Relaxed structures: Immm V3B4(001) on Cmcm CaTi2O4(001)

5 cells of V3B4(001) on 3 of CaTi2O4(001), with [120] along [310]; the film is strained by +1.8% and −2.1% in the plane and +0.1% along its normal. The learned potential PET-MAD placed the film on the substrate, for up to three pairs of terminations. DFT then relaxed up to 6 Å on each side of the interface, with the rest of the substrate held and the rest of the film rigid, and the same atoms of each slab alone.

The interface (40 B, 9 Ca, 36 O, 18 Ti and 30 V atoms), relaxed in r2SCAN+rVV10:
133
Lattice="4.6051 4.8498 0 -4.6051 4.8498 0 0 0 40.32" pbc="T T F"
Ca 0.004 1.045 6.935
O -3.068 4.346 6.908
O 0.003 4.346 6.908
O 3.073 4.346 6.908
Ca -1.531 5.895 6.935
Ca 1.539 5.895 6.935
O -1.533 2.244 8.172
O 1.537 2.244 8.172
O 0.002 7.094 8.172
Ti -3.065 3.652 8.617
Ti 0.005 3.652 8.617
Ti 3.075 3.653 8.617
O -4.602 4.849 9.312
O -1.532 4.849 9.312
O 1.538 4.849 9.312
Ti -3.068 6.056 9.954
Ti 0.002 6.056 9.954
Ti 3.072 6.056 9.954
O 0.001 2.586 10.354
O -1.534 7.436 10.354
O 1.536 7.436 10.354
Ca -1.535 3.679 11.783
Ca 1.535 3.679 11.783
O -3.07 5.444 11.783
O 0 5.444 11.783
O 3.07 5.444 11.783
Ca 0 8.528 11.783
O 0 2.589 13.218
O -1.535 7.438 13.218
O 1.535 7.438 13.218
Ti -3.07 6.05 13.647
Ti 0 6.05 13.647
Ti 3.07 6.05 13.647
O 0 0 14.29
O -1.535 4.85 14.29
O 1.535 4.85 14.29
Ti -3.07 3.65 14.932
Ti 0 3.65 14.932
Ti 3.07 3.65 14.932
O -1.535 2.261 15.361
O 1.535 2.261 15.361
O 0 7.111 15.361
O -3.055 4.329 16.71
Ca -0.019 1.179 16.822
O -0.008 4.269 16.755
O 3.056 4.254 16.783
Ca -1.521 6.08 16.847
Ca 1.53 5.999 16.872
O -1.528 2.316 18.165
O 1.536 2.358 18.21
O -0.013 7.219 18.225
Ti -3.064 3.707 18.534
Ti 3.04 3.642 18.749
Ti -0.105 3.651 18.65
O -0.024 0.096 19.1
O -1.51 4.989 19.067
O 1.45 4.959 19.214
Ti -3.146 6.057 19.887
Ti 3.028 6.125 20.11
Ti 0.124 6.334 20.121
O 1.668 7.624 20.212
O 0.007 2.607 20.279
O -1.542 7.394 20.461
V 3.624 3.924 22.006
V 0.006 2.083 22.136
V -2.779 3.001 22.097
V 0.909 4.912 22.104
V -1.838 6.035 22.08
B -3.695 4.956 22.629
B 2.775 5.897 22.604
B 0.04 6.876 22.71
B 1.829 3.04 22.816
B -0.948 4.007 22.755
B -0.468 0.578 23.603
B -2.331 4.491 23.627
B 1.406 6.396 23.625
B -1.362 7.394 23.645
B 0.434 3.511 23.683
V 1.382 1.556 24.517
V -1.388 2.526 24.522
V 2.303 4.478 24.523
V -0.462 5.437 24.52
V 0.461 8.365 24.508
B -0.465 0.589 25.358
B 0.453 3.509 25.395
B -2.312 4.476 25.372
B 1.382 6.409 25.366
B -1.38 7.385 25.374
B 1.841 3.02 26.309
B -0.932 3.992 26.314
B -3.693 4.959 26.311
B 2.762 5.927 26.31
B 0 6.899 26.308
V -0.004 2.049 26.975
V -2.767 3.019 26.975
V 3.68 3.989 26.975
V 0.917 4.959 26.975
V -1.846 5.929 26.975
V 1.838 3.019 28.619
V -0.925 3.989 28.619
V -3.688 4.959 28.619
V 2.759 5.929 28.619
V -0.004 6.899 28.619
B -0.004 2.049 29.286
B -2.767 3.018 29.286
B 3.68 3.989 29.286
B 0.917 4.958 29.286
B -1.846 5.928 29.286
B 1.377 1.563 30.221
B -1.386 2.533 30.221
B 2.298 4.473 30.221
B -0.465 5.443 30.221
B 0.456 8.352 30.221
V -0.465 0.593 31.05
V 0.457 3.503 31.05
V -2.306 4.473 31.05
V 1.378 6.413 31.05
V -1.385 7.383 31.05
B 1.379 1.563 31.95
B -1.385 2.533 31.95
B 2.3 4.473 31.95
B -0.464 5.443 31.95
B 0.457 8.352 31.95
B -0.002 2.043 32.923
B -2.765 3.013 32.923
B 3.682 3.983 32.923
B 0.919 4.953 32.923
B -1.844 5.923 32.923
V 1.839 3.017 33.434
V -0.924 3.987 33.434
V -3.687 4.957 33.434
V 2.76 5.927 33.434
V -0.003 6.896 33.434

The slab of Cmcm CaTi2O4(001) alone (9 Ca, 36 O and 18 Ti atoms), relaxed in r2SCAN+rVV10:
63
Lattice="4.6051 4.8498 0 -4.6051 4.8498 0 0 0 26.88" pbc="T T F"
O -3.068 4.346 6.736
O 0.003 4.346 6.736
O 3.073 4.346 6.736
Ca 0.004 1.045 6.763
Ca -1.531 5.895 6.763
Ca 1.539 5.895 6.763
O -1.533 2.244 7.999
O 1.537 2.244 7.999
O 0.002 7.094 7.999
Ti -3.065 3.652 8.445
Ti 0.005 3.652 8.445
Ti 3.075 3.653 8.445
O -4.602 4.849 9.139
O -1.532 4.849 9.139
O 1.538 4.849 9.139
Ti -3.068 6.056 9.781
Ti 0.002 6.056 9.781
Ti 3.072 6.056 9.781
O 0.001 2.586 10.182
O -1.534 7.436 10.182
O 1.536 7.436 10.182
Ca -1.535 3.679 11.611
Ca 1.535 3.679 11.611
O -3.07 5.444 11.611
O 0 5.444 11.611
O 3.07 5.444 11.611
Ca 0 8.528 11.611
O 0 2.589 13.046
O -1.535 7.438 13.046
O 1.535 7.438 13.046
Ti -3.07 6.05 13.475
Ti 0 6.05 13.475
Ti 3.07 6.05 13.475
O 0 0 14.117
O -1.535 4.85 14.117
O 1.535 4.85 14.117
Ti -3.07 3.65 14.76
Ti 0 3.65 14.76
Ti 3.07 3.65 14.76
O -1.535 2.261 15.189
O 1.535 2.261 15.189
O 0 7.111 15.189
Ca 0 1.155 16.59
O -3.07 4.266 16.616
O 0 4.266 16.617
O 3.07 4.266 16.616
Ca -1.535 6.005 16.59
Ca 1.535 6.005 16.59
O -1.535 2.296 17.972
O 1.535 2.296 17.972
O 0 7.146 17.972
Ti -3.07 3.702 18.524
Ti 0 3.702 18.524
Ti 3.07 3.703 18.524
O 0 0.074 19.081
O -1.535 4.924 19.081
O 1.535 4.924 19.081
Ti -3.07 6.219 19.598
Ti 0 6.219 19.598
Ti 3.07 6.219 19.598
O 0 2.499 20.161
O -1.535 7.35 20.161
O 1.535 7.349 20.161

The strained slab of Immm V3B4(001) alone (40 B and 30 V atoms), relaxed in r2SCAN+rVV10:
70
Lattice="4.6051 4.8498 0 -4.6051 4.8498 0 0 0 25.6" pbc="T T F"
V -0.011 2.073 7.13
V -2.774 3.043 7.13
V 3.673 4.013 7.13
V 0.91 4.982 7.13
V -1.853 5.952 7.13
B 1.831 3.042 7.69
B -0.932 4.013 7.69
B -3.695 4.982 7.69
B 2.752 5.952 7.69
B -0.011 6.922 7.69
B -0.472 0.618 8.628
B 0.449 3.528 8.628
B -2.314 4.498 8.628
B 1.37 6.438 8.628
B -1.393 7.407 8.628
V 1.37 1.588 9.525
V -1.393 2.558 9.525
V 2.291 4.498 9.525
V -0.472 5.468 9.525
V 0.449 8.377 9.525
B -0.472 0.618 10.373
B 0.449 3.528 10.373
B -2.314 4.498 10.373
B 1.37 6.438 10.373
B -1.393 7.407 10.373
B 1.831 3.043 11.309
B -0.932 4.013 11.309
B -3.695 4.983 11.309
B 2.752 5.953 11.309
B -0.011 6.923 11.309
V -0.011 2.073 11.975
V -2.774 3.043 11.975
V 3.673 4.013 11.975
V 0.91 4.983 11.975
V -1.853 5.953 11.975
V 1.831 3.042 13.619
V -0.932 4.012 13.619
V -3.696 4.982 13.619
V 2.752 5.952 13.619
V -0.011 6.922 13.619
B -0.011 2.072 14.286
B -2.774 3.042 14.286
B 3.673 4.012 14.286
B 0.91 4.982 14.286
B -1.853 5.952 14.286
B 1.37 1.586 15.221
B -1.393 2.556 15.221
B 2.291 4.496 15.221
B -0.472 5.466 15.221
B 0.449 8.376 15.221
V -0.472 0.617 16.05
V 0.449 3.527 16.05
V -2.314 4.497 16.05
V 1.37 6.437 16.05
V -1.393 7.407 16.05
B 1.371 1.586 16.95
B -1.392 2.556 16.95
B 2.292 4.496 16.95
B -0.471 5.466 16.95
B 0.45 8.376 16.95
B -0.009 2.067 17.923
B -2.772 3.037 17.923
B 3.675 4.007 17.923
B 0.912 4.977 17.923
B -1.851 5.947 17.923
V 1.832 3.04 18.434
V -0.931 4.01 18.434
V -3.694 4.98 18.434
V 2.753 5.95 18.434
V -0.01 6.92 18.434

The interface (40 B, 9 Ca, 36 O, 18 Ti and 30 V atoms), relaxed in r2SCAN+rVV10:
133
Lattice="4.6051 4.8498 0 -4.6051 4.8498 0 0 0 40.32" pbc="T T F"
O -0.002 2.514 6.701
O -1.537 7.363 6.701
O 1.533 7.363 6.701
Ti -3.071 6.229 7.28
Ti -0.001 6.229 7.28
Ti 3.069 6.229 7.28
O -0.001 0.096 7.779
O -1.536 4.946 7.779
O 1.534 4.946 7.779
Ti -3.068 3.697 8.321
Ti 0.002 3.697 8.321
Ti 3.072 3.697 8.321
O -1.535 2.293 8.886
O 1.535 2.293 8.886
O 0 7.143 8.886
O -3.071 4.255 10.23
O -0.001 4.255 10.23
O 3.069 4.255 10.23
Ca 0.001 1.144 10.267
Ca -1.534 5.994 10.267
Ca 1.536 5.994 10.267
O -1.535 2.261 11.657
O 1.535 2.261 11.657
O 0 7.111 11.657
Ti -3.07 3.65 12.086
Ti 0 3.65 12.086
Ti 3.07 3.65 12.086
O 0 0 12.728
O -1.535 4.85 12.728
O 1.535 4.85 12.728
Ti -3.07 6.05 13.371
Ti 0 6.05 13.371
Ti 3.07 6.05 13.371
O 0 2.589 13.8
O -1.535 7.438 13.8
O 1.535 7.438 13.8
Ca -1.535 3.679 15.235
Ca 1.535 3.679 15.235
O -3.07 5.444 15.235
O 0 5.444 15.235
O 3.07 5.444 15.235
Ca 0 8.528 15.235
O 1.542 7.426 16.649
O 0.022 2.61 16.682
O -1.557 7.435 16.658
Ti -3.087 6.075 17.088
Ti -0.015 6.065 17.086
Ti 3.11 6.08 17.082
O -1.517 4.839 17.731
O 1.531 4.883 17.715
O -0.012 9.657 17.678
Ti -3.062 3.641 18.35
Ti 3.027 3.668 18.408
Ti 0.045 3.682 18.531
O -1.434 2.289 18.785
O 1.516 2.284 18.827
O -0.058 7.116 18.761
Ca 0.071 0.862 20.014
Ca -1.584 5.888 20.001
Ca 1.614 6.122 20.04
O -3.129 3.904 20.233
O 2.993 4.247 20.222
O 0.044 4.44 20.278
V 2.953 4.378 22.19
V 1.184 8.402 22.172
V -0.667 2.595 22.331
V 0.151 5.307 22.308
V -2.579 6.426 22.485
B 0.175 0.569 22.842
B 2.043 6.38 22.793
B -0.686 7.354 22.849
B 1.147 3.491 22.985
B -1.661 4.468 22.961
B -3.055 4.923 23.844
B 3.41 5.899 23.773
B 0.682 6.877 23.771
B 2.548 3.02 23.867
B -0.263 3.967 23.877
V 0.661 2.025 24.734
V -2.102 2.983 24.708
V 1.584 4.957 24.71
V -1.176 5.919 24.732
V -0.254 8.818 24.711
B 3.423 5.903 25.546
B 0.669 6.883 25.546
B 2.515 3.009 25.585
B -0.258 3.971 25.588
B -3.026 4.93 25.576
B 0.196 0.57 26.504
B 1.128 3.487 26.513
B -1.642 4.451 26.511
B 2.046 6.393 26.496
B -0.708 7.366 26.506
V -0.717 2.514 27.17
V 2.967 4.454 27.17
V 0.204 5.424 27.17
V -2.559 6.394 27.17
V 1.125 8.334 27.17
V 0.204 0.574 28.814
V 1.125 3.483 28.814
V -1.638 4.453 28.814
V 2.046 6.393 28.814
V -0.717 7.363 28.814
B -0.717 2.513 29.481
B 2.967 4.453 29.481
B 0.205 5.423 29.481
B -2.559 6.393 29.481
B 1.126 8.333 29.481
B 0.665 2.027 30.416
B -2.099 2.997 30.416
B 1.586 4.937 30.416
B -1.177 5.907 30.416
B -0.256 8.817 30.416
V 2.507 2.998 31.245
V -0.256 3.968 31.245
V -3.019 4.938 31.245
V 3.428 5.908 31.245
V 0.665 6.878 31.245
B 0.666 2.027 32.145
B -2.097 2.997 32.145
B 1.587 4.937 32.145
B -1.176 5.907 32.145
B -0.255 8.817 32.145
B -0.715 2.508 33.117
B 2.969 4.448 33.117
B 0.206 5.418 33.117
B -2.557 6.388 33.117
B 1.127 8.328 33.117
V 0.206 0.571 33.629
V 1.127 3.481 33.629
V -1.637 4.451 33.629
V 2.048 6.391 33.629
V -0.715 7.361 33.629

The slab of Cmcm CaTi2O4(001) alone (9 Ca, 36 O and 18 Ti atoms), relaxed in r2SCAN+rVV10:
63
Lattice="4.6051 4.8498 0 -4.6051 4.8498 0 0 0 26.88" pbc="T T F"
O -0.002 2.514 6.738
O -1.537 7.363 6.738
O 1.533 7.363 6.738
Ti -3.071 6.229 7.317
Ti -0.001 6.229 7.317
Ti 3.069 6.229 7.317
O -0.001 0.096 7.816
O -1.536 4.946 7.816
O 1.534 4.946 7.816
Ti -3.068 3.697 8.359
Ti 0.002 3.697 8.359
Ti 3.072 3.697 8.359
O -1.535 2.293 8.924
O 1.535 2.293 8.924
O 0 7.143 8.924
Ca 0.001 1.144 10.304
O -3.071 4.255 10.268
O -0.001 4.255 10.268
O 3.069 4.255 10.268
Ca -1.534 5.994 10.304
Ca 1.536 5.994 10.304
O -1.535 2.261 11.694
O 1.535 2.261 11.694
O 0 7.111 11.694
Ti -3.07 3.65 12.123
Ti 0 3.65 12.123
Ti 3.07 3.65 12.123
O 0 0 12.766
O -1.535 4.85 12.766
O 1.535 4.85 12.766
Ti -3.07 6.05 13.408
Ti 0 6.05 13.408
Ti 3.07 6.05 13.408
O 0 2.589 13.837
O -1.535 7.438 13.837
O 1.535 7.438 13.837
Ca -1.535 3.679 15.272
Ca 1.535 3.679 15.272
O -3.07 5.444 15.272
O 0 5.444 15.272
O 3.07 5.444 15.272
Ca 0 8.528 15.272
O 0 2.572 16.711
O -1.535 7.422 16.711
O 1.535 7.422 16.711
Ti -3.07 6.055 17.113
Ti 0 6.055 17.113
Ti 3.07 6.055 17.113
O -1.535 4.831 17.714
O 1.535 4.831 17.714
O 0 9.681 17.714
Ti -3.07 3.662 18.441
Ti 0 3.662 18.441
Ti 3.07 3.662 18.441
O -1.535 2.247 18.894
O 1.535 2.247 18.894
O 0 7.097 18.894
O -3.07 4.364 20.132
O 0 4.364 20.132
O 3.07 4.364 20.132
Ca 0 1.082 20.186
Ca -1.535 5.932 20.186
Ca 1.535 5.932 20.186
